Relaxed structures from a DFT study of interstitial O in amorphous In-Ga-Zn oxide (In:Ga:Zn = 1:3:2)

They can include metastable forms and reference structures, such as a clean host or a free molecule. Learned potentials proposed many of the starting structures, and made any amorphous part.

A periodic cell (Ga36In12O97Zn24, charge -2), relaxed in HSE06:
169
Lattice="12.8171 0 0 0 12.8171 0 0 0 12.8171" pbc="T T T"
O 0.014 0.377 0.077
Ga 3.253 10.194 0.129
O 2.924 11.995 0.393
O 4.898 9.402 0.529
O 12.456 10.702 0.471
Ga 12.63 5.128 0.609
Ga 2.766 5.066 0.714
O 11.938 7.006 0.745
O 6.352 7.04 0.78
Ga 9.741 0.601 0.925
Zn 4.466 7.531 0.918
O 0.018 3.158 1.05
O 5.99 12.219 0.959
In 0.263 8.79 1.112
Ga 4.311 2.74 1.208
Ga 9.375 9.051 1.221
Zn 6.215 10.321 1.548
O 2.331 9.495 1.583
O 8.283 1.334 1.675
Zn 7.751 3.336 1.653
O 1.307 5.472 1.698
O 9.047 7.258 1.687
Ga 12.524 12.103 1.728
O 4.186 4.517 1.785
Ga 6.617 0.717 2.036
O 8.084 10.076 2.029
Zn 2.678 0.08 2.084
O 10.969 9.196 2.119
O 6.01 2.501 2.289
Ga 7.332 6.996 2.325
O 10.799 12.674 2.27
O 3.433 1.762 2.514
O 3.81 7.002 2.617
In 11.01 7.029 2.645
O 0.753 0.597 2.67
Ga 0.152 2.341 2.656
O 11.675 5.093 2.893
O 8.842 4.26 2.963
O 0.444 7.868 3.014
O 6.512 5.48 3.06
O 4.968 10.449 3.088
Ga 3.148 10.15 3.177
O 11.211 2.27 3.338
O 0.037 11.033 3.304
Ga 4.598 5.474 3.42
Ga 2.212 7.465 3.406
Ga 10.505 3.935 3.623
Zn 0.693 5.143 3.58
O 2.703 11.834 3.724
O 6.055 0.389 3.756
O 7.256 8.159 3.778
Ga 8.197 9.749 3.883
Ga 10.843 0.563 4.009
O 0.995 3.271 3.962
In 11.48 9.689 4.118
Ga 5.681 2.203 4.254
Ga 7.632 4.695 4.313
In 2.786 2.448 4.431
O 2.697 8.925 4.424
Ga 5.535 11.553 4.421
O 4.449 3.709 4.494
O 2.234 5.938 4.463
O 10.5 7.771 4.456
Ga 0.944 12.208 4.515
O 9.664 10.528 4.697
O 7.219 2.997 4.942
O 7.174 10.911 4.859
O 9.352 0.684 5.033
O 4.889 6.255 5.134
O 12.129 0.115 5.221
O 1.877 0.922 5.42
O 10.144 4.111 5.413
Zn 6.456 7.375 5.367
O 7.712 5.852 5.678
O 4.715 1.416 5.812
O 12.769 5.782 5.799
Zn 11.593 7.376 5.94
O 12.41 9.177 5.942
Zn 1.591 9.268 5.949
O 4.717 11.268 6.022
In 8.945 2.41 6.089
In 8.607 11.855 6.091
Ga 1.726 6.023 6.226
O 1.382 11.2 6.174
In 3.132 12.452 6.406
In 4.613 4.845 6.542
Zn 12.636 1.112 6.849
O 2.538 4.471 6.903
In 11.636 4.513 6.954
O 2.133 7.635 7.016
O 6.461 8.377 7.009
O 7.658 1.007 7.145
Zn 8.915 5.622 7.069
Ga 5.885 1.73 7.193
Zn 5.677 10.109 7.218
O 11.26 2.465 7.319
Zn 12.285 10.575 7.34
O 5.792 3.549 7.546
O 10.643 6.526 7.493
O 7.439 10.957 7.656
O 10.23 11.197 7.657
O 8.927 3.629 7.764
O 1.321 1.766 8.038
O 4.609 6.327 8.218
Ga 1.665 3.556 8.329
O 12.527 12.452 8.347
Ga 3.319 7.762 8.419
O 4.016 9.503 8.544
O 3.034 12.312 8.476
O 0.147 4.556 8.553
Ga 8.842 10.275 8.569
In 6.459 7.246 8.657
O 5.622 1 8.832
Ga 10.156 2.686 8.849
O 7.895 5.802 8.784
O 12.274 9.106 8.758
Zn 7.129 3.976 8.881
Ga 10.987 7.832 8.906
Ga 1.363 0.172 9.118
O 9.236 8.616 9.178
Ga 10.814 12.196 9.227
O 9.879 0.962 9.3
In 7.691 0.678 9.372
Zn 4.027 0.768 9.735
O 2.808 3.743 9.767
Ga 3.362 10.787 9.829
Zn 9.459 5.656 9.941
O 2.66 6.856 9.864
O 8.868 11.541 9.928
Zn 3.981 5.327 10.019
O 7.685 2.638 10.111
O 10.371 3.932 10.139
O 11.187 6.633 10.25
O 1.557 11.325 10.29
Zn 0.261 9.807 10.398
Zn 12.279 4.741 10.472
O 2.285 1.083 10.639
O 6.34 7.68 10.628
O 11.554 11.181 10.589
O 5.662 4.72 10.776
O 4.533 11.991 10.807
O 0.182 2.805 11.04
Zn 8.398 8.485 11.056
Ga 2.017 2.887 11.203
O 3.507 9.553 11.23
O 7.117 0.171 11.373
Zn 5.461 9.183 11.447
Zn 6.412 2.965 11.511
O 8.76 6.614 11.521
Ga 1.782 7.03 11.46
Ga 8.111 11.494 11.623
O 0.838 5.45 11.776
O 0.865 8.578 11.835
O 7.267 9.928 11.781
Zn 1.538 12.498 11.941
Zn 9.587 3.596 12.032
In 6.858 5.923 11.96
Ga 5.422 0.04 12.144
Zn 10.615 6.727 12.192
Ga 10.954 10.762 12.226
O 9.972 9.169 12.294
O 5.151 1.851 12.537
Ga 12.217 2.071 12.513
O 11.03 4.789 12.546
O 3.264 6.544 12.537
O 10.392 1.888 12.628
O 7.742 4.006 12.671
O 9.539 11.864 12.75
O 2.868 3.356 12.751
